Relaxed structures from a DFT study of these cases:
- a Si dangling bond (backed by two N and one O) with added O near the interface of SiO2 on Si3N4
- a Si dangling bond (backed by two N and one O) near the interface of SiO2 on Si3N4

They can include metastable forms and reference structures, such as a clean host or a free molecule. Learned potentials proposed many of the starting structures, and made any amorphous part.

A periodic cell (H10N81O76Si97, charge -1), relaxed in r2SCAN:
264
Lattice="11.3 0 0 0 11.3 0 0.0291 0.0511 25.4063" pbc="T T T"
O 6.286 10.14 0.142
Si 6.86 8.625 0.244
N 1.794 6.478 0.337
Si 3.203 9.726 0.312
O 10.512 10.551 0.349
O 8.991 5.889 0.367
N 10.706 7.855 0.417
Si 9.566 2.215 0.535
O 5.003 5.92 0.776
N 4.175 8.359 0.819
N 1.664 9.263 0.875
Si 1.069 2.047 1.042
O 10.999 2.949 0.971
Si 6.129 4.782 1.06
N 3.762 11.144 1.087
N 8.275 3.075 1.277
Si 3.456 3.82 1.309
Si 5.498 10.918 1.281
Si 10.005 6.607 1.398
N 6.239 1.045 1.613
O 2.501 2.552 1.642
N 5.067 3.51 1.71
N 6.621 7.964 1.833
N 9.226 0.825 1.895
Si 10.589 11.128 1.885
N 11.211 5.513 1.991
Si 1.529 6.136 1.957
Si 7.765 1.584 2.053
N 0.652 0.889 2.219
N 2.723 4.97 2.334
N 7.103 5.271 2.419
Si 5.024 8.417 2.373
Si 1.288 9.194 2.572
Si 5.511 2.163 2.718
Si 8.036 3.87 2.772
N 5.192 10.056 2.803
Si 7.39 6.907 2.941
N 9.145 7.091 2.899
H 10.265 9.052 2.949
N 10.977 9.773 2.874
Si 3.743 11.023 2.878
N 1.479 7.544 3.075
N 7.06 2.545 3.413
Si 10.977 4.599 3.424
H 3.622 6.884 3.472
N 2.374 10.183 3.51
N 4.285 1.271 3.629
N 0.885 3.429 3.742
N 9.488 3.851 3.712
N 4.4 7.485 3.693
Si 0.695 1.699 3.817
Si 2.385 4.246 3.844
H 9.691 1.529 3.86
N 10.46 1.311 4.478
Si 9.656 6.695 4.533
N 11.164 5.984 4.636
N 6.828 7.354 4.586
N 2.42 5.67 4.737
Si 1.337 6.914 4.716
N 1.938 1.141 4.916
N 3.431 3.521 4.997
Si 3.509 1.857 5.101
N 8.451 5.526 5.142
Si 1.884 10.712 5.091
H 7.41 2.439 5.184
Si 5.244 7.198 5.156
Si 9.043 3.974 5.423
N 0.327 10.385 5.683
Si 10.286 0.298 5.777
Si 7.79 6.818 5.927
N 9.266 7.763 5.852
N 8.055 2.686 5.951
Si 3.307 4.98 5.961
N 4.866 5.658 6.031
N 1.847 7.693 6.214
N 3.07 10.136 6.234
H 10.9 4.912 6.318
N 8.921 10.671 6.275
H 5.553 10.67 6.411
N 10.209 4.23 6.616
N 5.064 8.267 6.557
N 4.169 1.526 6.687
Si 3.351 8.515 6.79
Si 9.293 9.069 6.891
Si 4.28 11.122 6.961
N 10.741 0.841 7.313
N 2.277 5.161 7.38
Si 5.793 5.261 7.437
N 7.005 6.543 7.41
Si 0.361 10.625 7.38
Si 7.469 2.477 7.537
N 6.063 3.533 7.656
Si 1.824 6.787 7.739
Si 7.985 10.887 7.748
N 7.696 9.153 7.754
N 6.798 0.858 7.919
Si 6.328 8.127 7.852
N 10.755 9.279 7.963
Si 4.674 2.539 8.085
N 1.634 0.193 8.156
Si 10.259 3.777 8.221
N 0.594 3.142 8.285
N 3.164 7.683 8.326
Si 0.534 1.479 8.412
N 8.926 2.707 8.504
Si 1.96 4.054 8.636
N 4.221 10.832 8.696
N 3.271 3.082 8.89
N 4.903 5.533 8.858
N 0.586 6.946 8.952
Si 5.667 0.362 9.234
N 8.879 11.165 9.194
Si 0.239 8.599 9.307
Si 4.294 7.008 9.441
Si 2.603 10.954 9.439
N 5.615 8.139 9.47
Si 9.404 1.464 9.594
N 10.222 4.847 9.569
H 5.275 4.975 9.619
N 5.102 1.849 9.714
N 1.698 9.537 9.88
N 11.088 1.261 9.978
H 9.35 4.857 10.078
N 1.702 4.817 10.174
Si 0.24 5.728 10.203
N 6.468 10.643 10.305
Si 3.574 2.288 10.422
N 2.42 0.983 10.68
Si 8.054 11.175 10.681
Si 5.862 9.135 10.844
N 10.9 8.683 10.9
N 8.438 1.577 10.994
N 3.856 6.491 11.039
H 8.789 7.048 11.052
Si 0.653 0.858 11.378
Si 2.922 5.016 11.356
Si 1.171 9.209 11.475
N 3.677 3.474 11.717
N 11.158 6.243 11.843
Si 9.97 7.539 11.775
O 7.033 8.737 11.939
N 4.459 9.179 11.915
N 8.703 10.749 12.24
Si 3.759 7.638 12.319
N 0.946 10.673 12.288
N 2.03 8.007 12.41
Si 9.083 1.163 12.502
N 10.783 1.594 12.606
O 2.226 5.408 12.788
O 5.625 4.745 12.925
Si 1.144 6.606 12.94
Si 7.43 9.938 13.008
N 6.083 11.068 13.04
Si 4.543 3.544 13.254
N 9.621 8.166 13.331
Si 4.603 10.25 13.318
H 10.188 8.988 13.52
O 3.259 11.14 13.536
O 5.424 2.251 13.602
O 8.052 1.623 13.698
N 4.661 7.051 13.752
Si 1.697 10.75 13.813
Si 6.021 5.968 13.912
O 7.47 6.759 13.898
Si 6.511 1.143 13.972
Si 0.126 1.896 14.138
O 1.234 3.064 14.159
O 0.829 6.876 14.522
Si 8.422 7.951 14.533
O 0.901 0.56 14.641
O 3.622 3.758 14.62
O 1.527 9.421 14.686
N 7.566 9.446 14.659
N 4.84 9.545 14.9
O 10.289 2.242 15.21
Si 4.518 7.914 15.245
O 6.212 5.161 15.318
Si 2.262 3.293 15.409
O 6.382 0.528 15.484
Si 1.529 8.014 15.466
Si 6.276 10.186 15.645
O 3.05 7.612 15.833
O 9.128 7.781 15.974
O 2.438 1.876 16.234
O 5.64 7.398 16.326
O 1.526 4.364 16.433
Si 6.345 5.969 16.712
Si 10.252 2.024 16.808
O 10.511 5.797 16.825
O 0.817 8.24 16.887
O 8.751 1.586 17.132
Si 9.318 6.801 17.247
O 0.09 0.979 17.258
O 7.838 6.108 17.333
O 6.135 9.946 17.251
Si 1.697 0.907 17.368
Si 0.23 4.681 17.409
O 1.969 10.583 17.471
O 10.601 3.38 17.58
O 5.486 5.125 17.743
Si 1.215 9.265 18.101
O 4.695 2.796 18.372
Si 7.985 1.781 18.538
O 7.293 3.25 18.609
Si 5.827 10.775 18.623
O 6.825 0.71 18.654
O 2.265 1.59 18.725
Si 5.816 3.911 18.747
O 9.683 7.52 18.665
O 11.088 9.72 18.723
O 4.37 0.168 18.766
O 0.646 5.141 18.883
Si 3.83 1.656 19.137
O 2.1 8.421 19.19
Si 9.984 8.864 19.555
O 9.069 1.421 19.663
O 8.554 9.577 19.771
O 6.035 9.857 19.943
O 5.743 4.637 20.178
O 3.842 6.582 20.201
Si 0.745 4.994 20.499
Si 2.511 7.49 20.481
O 3.93 2.128 20.675
O 1.865 3.84 20.71
O 1.321 6.466 20.931
Si 7.376 9.867 20.868
Si 4.843 5.633 21.083
O 10.62 8.774 21.053
Si 8.974 1.02 21.242
O 10.65 4.588 21.247
O 7.662 0.056 21.481
Si 3.141 3.263 21.52
O 10.238 0.083 21.604
O 2.886 8.482 21.716
O 8.941 2.499 21.887
O 4.003 4.565 21.971
O 5.798 6.565 21.965
O 7.27 8.739 22.022
Si 10.833 9.989 22.153
Si 10.043 3.556 22.43
O 1.117 10.283 22.377
O 2.686 2.482 22.831
O 0.046 2.702 22.815
Si 6.809 7.425 22.883
Si 2.181 9.217 22.967
O 8.088 6.517 23.284
O 10.122 9.455 23.494
Si 1.38 2.94 23.646
O 9.373 4.403 23.635
O 1.431 4.629 23.732
O 1.268 8.147 23.782
O 3.664 6.552 23.992
O 3.218 9.827 24.065
Si 8.34 5.363 24.416
N 6.091 7.798 24.39
O 9.453 1.694 24.53
Si 2.524 5.507 24.565
O 1.435 1.909 24.887
O 6.919 4.768 24.989
Si 4.691 7.164 25.13
Si 9.944 9.273 25.086
O 3.347 4.248 25.17
O 8.429 8.869 25.345
Si 1.059 7.99 25.375

A periodic cell (H10N81O76Si97, charge -1), relaxed in r2SCAN:
264
Lattice="11.3 0 0 0 11.3 0 0.0291 0.0511 25.4063" pbc="T T T"
O 6.293 10.158 0.11
Si 6.881 8.646 0.228
O 10.585 10.586 0.247
N 1.796 6.472 0.326
Si 3.219 9.749 0.285
O 8.94 5.997 0.408
N 10.727 7.884 0.421
Si 9.683 2.374 0.52
O 5.003 5.962 0.817
N 4.19 8.387 0.807
N 1.688 9.275 0.86
O 11.137 3.013 0.967
Si 1.181 2.066 1.062
Si 6.143 4.838 1.084
N 3.783 11.17 1.065
N 8.353 3.171 1.246
Si 3.507 3.857 1.343
Si 5.521 10.948 1.251
Si 10.009 6.66 1.414
N 9.302 0.923 1.64
N 6.292 1.074 1.563
O 2.585 2.571 1.711
N 5.116 3.547 1.745
N 6.641 7.994 1.824
Si 10.645 11.174 1.789
Si 7.827 1.647 1.955
N 11.203 5.545 2.001
Si 1.53 6.155 1.95
N 0.699 0.909 2.2
N 2.724 4.996 2.339
N 7.122 5.309 2.447
Si 5.042 8.448 2.357
Si 1.3 9.223 2.55
Si 5.567 2.172 2.706
Si 8.069 3.916 2.767
N 10.979 9.827 2.807
N 5.222 10.09 2.778
Si 7.408 6.954 2.947
N 9.162 7.148 2.916
H 10.263 9.112 2.9
Si 3.769 11.046 2.859
N 1.476 7.573 3.069
N 7.139 2.545 3.361
Si 10.991 4.636 3.441
H 3.632 6.925 3.457
N 2.396 10.203 3.49
N 4.338 1.286 3.622
N 0.886 3.447 3.749
N 9.506 3.873 3.729
N 4.414 7.521 3.682
Si 0.711 1.711 3.804
Si 2.389 4.264 3.844
H 9.716 1.863 4.053
N 10.461 1.292 4.422
Si 9.67 6.737 4.54
N 11.173 6.014 4.646
N 6.837 7.402 4.586
N 2.426 5.691 4.734
Si 1.35 6.941 4.712
N 1.968 1.159 4.887
N 3.445 3.542 4.987
Si 3.538 1.878 5.084
N 8.455 5.568 5.13
Si 5.251 7.23 5.149
Si 1.903 10.732 5.071
H 7.434 2.456 5.176
Si 9.04 4.026 5.437
N 0.335 10.419 5.651
Si 10.286 0.321 5.756
N 8.068 2.715 5.944
Si 7.795 6.858 5.925
N 9.277 7.791 5.859
Si 3.319 5.002 5.954
N 4.878 5.684 6.019
N 1.857 7.717 6.21
N 3.077 10.156 6.224
H 10.885 4.97 6.339
N 8.925 10.694 6.269
H 5.56 10.692 6.398
N 10.2 4.279 6.63
N 5.07 8.291 6.556
N 4.181 1.548 6.676
Si 3.358 8.537 6.79
Si 9.3 9.097 6.894
Si 4.289 11.143 6.951
N 10.749 0.865 7.291
N 2.289 5.178 7.371
Si 5.802 5.283 7.428
N 7.013 6.567 7.404
Si 0.371 10.651 7.355
Si 7.475 2.496 7.534
N 6.071 3.553 7.645
Si 1.833 6.803 7.733
Si 7.99 10.909 7.745
N 7.701 9.176 7.75
N 6.804 0.879 7.912
Si 6.334 8.148 7.852
N 10.77 9.305 7.945
N 1.64 0.213 8.141
Si 4.68 2.559 8.08
Si 10.263 3.798 8.227
N 0.598 3.162 8.273
N 3.172 7.698 8.322
Si 0.538 1.498 8.401
N 8.933 2.722 8.497
Si 1.966 4.072 8.627
N 4.226 10.85 8.684
N 4.911 5.549 8.848
N 3.275 3.097 8.885
N 0.587 6.962 8.937
Si 5.671 0.379 9.229
N 8.885 11.182 9.189
Si 0.246 8.618 9.293
Si 4.301 7.022 9.439
Si 2.605 10.971 9.427
N 5.622 8.154 9.466
Si 9.411 1.48 9.59
N 10.227 4.863 9.574
H 5.28 4.988 9.607
N 5.106 1.867 9.708
N 1.703 9.552 9.865
N 11.095 1.277 9.968
H 9.363 4.861 10.097
N 1.709 4.837 10.163
Si 0.248 5.747 10.196
N 6.474 10.659 10.296
Si 3.574 2.3 10.418
N 2.423 0.993 10.667
Si 8.06 11.193 10.679
Si 5.873 9.149 10.841
N 10.904 8.697 10.883
N 8.445 1.595 10.987
N 3.864 6.496 11.032
H 8.798 7.058 11.029
Si 0.655 0.87 11.374
Si 2.925 5.023 11.353
Si 1.176 9.22 11.462
N 3.657 3.472 11.722
N 11.165 6.259 11.832
Si 9.974 7.551 11.759
O 7.052 8.753 11.925
N 4.471 9.182 11.908
N 8.712 10.769 12.237
Si 3.765 7.645 12.313
N 0.952 10.682 12.276
N 2.035 8.016 12.394
Si 9.086 1.186 12.5
N 10.793 1.611 12.6
O 2.227 5.415 12.781
O 5.585 4.737 12.932
Si 1.148 6.617 12.933
Si 7.447 9.944 13.007
N 6.095 11.069 13.033
Si 4.506 3.536 13.277
N 9.614 8.169 13.314
Si 4.617 10.251 13.313
H 10.19 8.978 13.525
O 3.271 11.137 13.517
O 5.395 2.243 13.61
O 8.034 1.653 13.674
N 4.655 7.057 13.747
Si 1.71 10.75 13.8
Si 6.008 5.963 13.903
O 7.458 6.753 13.867
Si 6.506 1.151 13.965
Si 0.114 1.89 14.15
O 1.169 3.102 14.253
O 0.833 6.884 14.512
Si 8.419 7.931 14.519
O 0.931 0.572 14.621
O 3.583 3.738 14.643
O 1.532 9.425 14.677
N 7.578 9.438 14.654
N 4.852 9.548 14.894
O 10.229 2.126 15.197
Si 4.521 7.92 15.242
O 6.209 5.157 15.305
O 6.395 0.528 15.474
Si 2.238 3.282 15.48
Si 1.53 8.018 15.463
Si 6.29 10.187 15.638
O 3.053 7.624 15.832
O 9.134 7.717 15.946
O 2.432 1.841 16.261
O 5.65 7.398 16.312
O 1.533 4.325 16.553
Si 6.339 5.96 16.702
Si 10.22 1.954 16.801
O 10.538 5.772 16.883
O 0.804 8.231 16.876
O 8.729 1.497 17.148
Si 9.317 6.76 17.243
O 6.155 9.948 17.241
O 0.083 0.942 17.262
O 7.832 6.075 17.321
Si 1.688 0.872 17.397
O 10.532 3.336 17.527
Si 0.2 4.62 17.508
O 1.962 10.547 17.509
O 5.454 5.126 17.718
Si 1.194 9.225 18.118
O 4.66 2.797 18.348
Si 7.96 1.775 18.538
O 7.262 3.241 18.539
Si 5.814 10.765 18.613
O 4.357 0.157 18.723
O 6.803 0.704 18.698
Si 5.791 3.906 18.714
O 9.649 7.502 18.651
O 11.062 9.698 18.713
O 2.249 1.563 18.753
O 0.517 4.981 19.024
Si 3.825 1.643 19.127
O 2.03 8.335 19.209
Si 9.958 8.836 19.538
O 9.034 1.476 19.688
O 8.534 9.558 19.755
O 6.006 9.826 19.921
O 5.748 4.633 20.146
O 3.807 6.527 20.207
Si 2.447 7.393 20.502
O 3.982 2.092 20.665
Si 0.661 4.846 20.664
O 1.906 3.777 20.775
Si 7.349 9.843 20.841
O 1.288 6.363 20.986
O 10.605 8.723 21.029
Si 4.846 5.61 21.073
Si 8.947 0.985 21.235
Si 3.206 3.221 21.536
O 10.673 4.392 21.498
O 7.632 11.324 21.462
O 10.211 11.327 21.558
O 2.857 8.422 21.707
O 8.916 2.374 22.024
O 4.066 4.526 21.988
O 5.794 6.558 21.952
O 7.251 8.731 22.009
Si 10.826 9.946 22.108
O 1.106 10.254 22.342
O 0.199 2.519 22.834
O 2.843 2.43 22.877
Si 10.021 3.225 22.876
Si 6.8 7.421 22.868
Si 2.177 9.198 22.94
O 8.087 6.545 23.291
O 10.11 9.427 23.457
Si 1.509 2.859 23.651
O 9.412 4.481 23.737
O 1.495 4.55 23.754
O 1.264 8.148 23.778
O 3.681 6.545 24.003
O 3.215 9.826 24.037
O 9.658 2.154 24.382
Si 8.344 5.421 24.446
N 6.103 7.807 24.389
Si 2.55 5.484 24.569
O 1.569 1.867 24.934
O 6.916 4.818 25.014
Si 4.701 7.18 25.132
Si 9.975 9.281 25.053
O 3.403 4.256 25.203
Si 1.079 7.995 25.367
O 8.454 8.941 25.369

A periodic cell (H10N81O76Si97, net moment 1 μB), relaxed in r2SCAN:
264
Lattice="11.3 0 0 0 11.3 0 0.0291 0.0511 25.4063" pbc="T T T"
O 6.304 10.143 0.129
Si 6.866 8.621 0.232
N 1.795 6.464 0.335
Si 3.209 9.731 0.298
O 10.508 10.546 0.331
O 8.991 5.89 0.369
N 10.717 7.847 0.413
Si 9.636 2.272 0.686
O 4.987 5.93 0.79
N 4.186 8.368 0.804
O 11.087 2.962 0.904
N 1.672 9.26 0.868
Si 1.152 2.015 1.028
Si 6.117 4.807 1.084
N 3.771 11.149 1.078
N 8.32 3.121 1.298
Si 3.474 3.828 1.316
Si 5.506 10.917 1.266
Si 10.007 6.609 1.402
N 6.259 1.05 1.596
O 2.55 2.536 1.657
N 5.083 3.518 1.727
N 9.268 0.872 1.801
N 6.626 7.967 1.822
Si 10.632 11.114 1.867
Si 7.765 1.613 2.043
N 11.201 5.503 2
Si 1.524 6.126 1.956
N 0.673 0.886 2.194
N 2.713 4.958 2.332
N 7.101 5.288 2.437
Si 5.029 8.42 2.365
Si 1.306 9.184 2.566
Si 5.514 2.159 2.719
Si 8.036 3.904 2.809
N 5.208 10.061 2.788
Si 7.392 6.932 2.949
N 9.149 7.109 2.894
H 10.273 9.051 2.939
N 10.986 9.769 2.858
Si 3.756 11.02 2.874
N 1.475 7.537 3.069
N 7.079 2.545 3.4
Si 10.979 4.615 3.455
H 3.617 6.897 3.463
N 2.384 10.18 3.5
N 4.304 1.266 3.626
N 0.875 3.42 3.738
N 9.491 3.844 3.744
N 4.401 7.491 3.682
Si 0.706 1.689 3.813
Si 2.382 4.239 3.846
H 9.732 1.905 4.116
N 10.451 1.262 4.415
Si 9.655 6.721 4.532
N 11.158 5.994 4.641
N 6.823 7.386 4.58
N 2.413 5.664 4.731
Si 1.34 6.916 4.72
N 1.953 1.135 4.892
N 3.433 3.52 4.99
Si 3.52 1.857 5.101
N 8.433 5.554 5.112
Si 1.89 10.708 5.086
H 7.419 2.449 5.203
Si 5.239 7.21 5.154
Si 9.026 4.022 5.462
N 0.322 10.401 5.659
Si 10.276 0.3 5.764
N 9.266 7.776 5.848
Si 7.782 6.845 5.922
N 8.067 2.702 5.96
Si 3.306 4.984 5.96
N 4.866 5.663 6.018
N 1.847 7.696 6.209
N 3.068 10.137 6.23
N 8.914 10.677 6.27
H 10.847 5.002 6.377
H 5.551 10.672 6.403
N 5.061 8.272 6.555
N 4.17 1.528 6.68
N 10.169 4.303 6.66
Si 3.349 8.518 6.795
Si 9.291 9.08 6.895
Si 4.281 11.124 6.961
N 10.738 0.855 7.292
N 2.276 5.164 7.372
Si 5.79 5.267 7.432
N 7.003 6.55 7.4
Si 0.358 10.637 7.366
Si 7.466 2.482 7.55
N 6.06 3.538 7.645
Si 1.82 6.788 7.74
N 7.694 9.157 7.749
Si 7.98 10.893 7.749
N 6.794 0.864 7.914
Si 6.326 8.132 7.857
N 10.759 9.288 7.948
N 1.629 0.204 8.144
Si 4.67 2.545 8.085
Si 10.248 3.792 8.25
N 0.582 3.154 8.273
N 3.16 7.684 8.324
Si 0.526 1.49 8.404
N 8.923 2.71 8.508
Si 1.954 4.059 8.633
N 4.216 10.836 8.69
N 4.9 5.538 8.85
N 3.263 3.083 8.882
N 0.575 6.948 8.942
Si 5.661 0.366 9.235
N 8.877 11.168 9.191
Si 0.235 8.605 9.301
Si 4.292 7.012 9.443
Si 2.594 10.962 9.433
N 5.612 8.143 9.467
Si 9.399 1.467 9.6
N 10.216 4.851 9.598
H 5.269 4.977 9.61
N 5.097 1.855 9.708
N 1.692 9.543 9.869
N 11.085 1.267 9.97
H 9.359 4.843 10.131
N 1.702 4.826 10.168
Si 0.24 5.736 10.209
N 6.466 10.644 10.298
Si 3.567 2.293 10.42
N 2.414 0.987 10.67
Si 8.051 11.176 10.681
Si 5.86 9.138 10.846
N 10.895 8.687 10.891
N 8.431 1.579 10.993
N 3.856 6.494 11.036
H 8.787 7.05 11.048
Si 0.647 0.861 11.375
Si 2.921 5.019 11.355
Si 1.168 9.212 11.468
N 3.671 3.476 11.713
N 11.158 6.252 11.843
Si 9.966 7.544 11.772
O 7.034 8.741 11.934
N 4.457 9.183 11.912
N 8.702 10.752 12.237
Si 3.757 7.642 12.318
N 0.943 10.677 12.281
N 2.028 8.011 12.404
Si 9.079 1.167 12.502
N 10.78 1.598 12.599
O 2.224 5.411 12.784
O 5.614 4.747 12.923
Si 1.143 6.611 12.94
Si 7.429 9.94 13.007
N 6.082 11.07 13.037
Si 4.536 3.545 13.254
N 9.617 8.169 13.327
Si 4.602 10.254 13.318
H 10.186 8.988 13.523
O 3.255 11.14 13.53
O 5.417 2.251 13.599
O 8.047 1.628 13.695
N 4.655 7.056 13.751
Si 1.694 10.751 13.807
Si 6.014 5.969 13.91
O 7.463 6.759 13.895
Si 6.507 1.146 13.97
Si 0.119 1.897 14.134
O 1.219 3.072 14.167
O 0.828 6.876 14.52
Si 8.417 7.95 14.528
O 0.899 0.563 14.634
O 3.613 3.757 14.618
O 1.518 9.424 14.682
N 7.565 9.446 14.656
N 4.84 9.55 14.901
O 10.275 2.227 15.206
Si 4.514 7.92 15.245
O 6.201 5.163 15.317
Si 2.256 3.291 15.41
O 6.381 0.53 15.483
Si 1.526 8.016 15.462
Si 6.278 10.189 15.641
O 3.047 7.62 15.834
O 9.124 7.776 15.969
O 2.436 1.87 16.229
O 5.635 7.403 16.327
O 1.522 4.355 16.447
Si 6.336 5.972 16.709
Si 10.246 2.006 16.803
O 10.501 5.786 16.816
O 0.811 8.234 16.885
O 8.75 1.556 17.14
Si 9.309 6.791 17.235
O 6.152 9.948 17.25
O 0.088 0.968 17.255
O 7.83 6.104 17.331
Si 1.695 0.898 17.358
Si 0.213 4.668 17.403
O 1.971 10.574 17.467
O 10.586 3.366 17.575
O 5.476 5.131 17.746
Si 1.216 9.258 18.093
O 4.694 2.786 18.351
Si 7.979 1.78 18.534
O 7.287 3.248 18.589
Si 5.833 10.765 18.622
O 6.831 0.701 18.692
O 2.265 1.577 18.719
Si 5.809 3.904 18.729
O 9.682 7.506 18.657
O 11.091 9.715 18.724
O 4.375 0.156 18.758
O 0.602 5.129 18.89
Si 3.832 1.644 19.116
O 2.095 8.409 19.188
Si 9.985 8.849 19.539
O 9.063 1.461 19.68
O 8.561 9.571 19.766
O 6.035 9.838 19.942
O 5.733 4.609 20.175
O 3.84 6.566 20.194
Si 0.738 4.987 20.494
Si 2.511 7.477 20.471
O 3.932 2.123 20.655
O 1.836 3.816 20.708
O 1.322 6.45 20.933
Si 7.378 9.841 20.858
O 10.617 8.75 21.043
Si 4.836 5.612 21.073
Si 8.973 0.994 21.231
O 10.652 4.571 21.285
Si 3.132 3.248 21.493
O 7.67 11.327 21.488
O 10.245 0.069 21.599
O 2.893 8.463 21.712
O 8.951 2.44 21.965
O 3.981 4.552 21.961
O 5.795 6.533 21.967
O 7.285 8.704 22.011
Si 10.84 9.965 22.13
Si 10.036 3.552 22.438
O 1.12 10.267 22.364
O 2.661 2.453 22.794
Si 6.814 7.394 22.869
O 11.284 2.677 22.953
Si 2.189 9.207 22.953
O 8.089 6.466 23.275
O 10.129 9.448 23.483
Si 1.398 2.925 23.652
O 9.333 4.303 23.704
O 1.444 4.607 23.735
O 1.278 8.139 23.778
O 3.671 6.543 23.992
O 3.22 9.828 24.054
Si 8.326 5.345 24.436
N 6.107 7.78 24.384
Si 2.535 5.496 24.563
O 9.424 1.565 24.687
O 1.5 1.867 24.879
O 6.909 4.758 25.022
Si 4.696 7.166 25.123
Si 9.955 9.249 25.07
O 3.357 4.235 25.173
O 8.438 8.864 25.34
Si 1.072 7.981 25.369
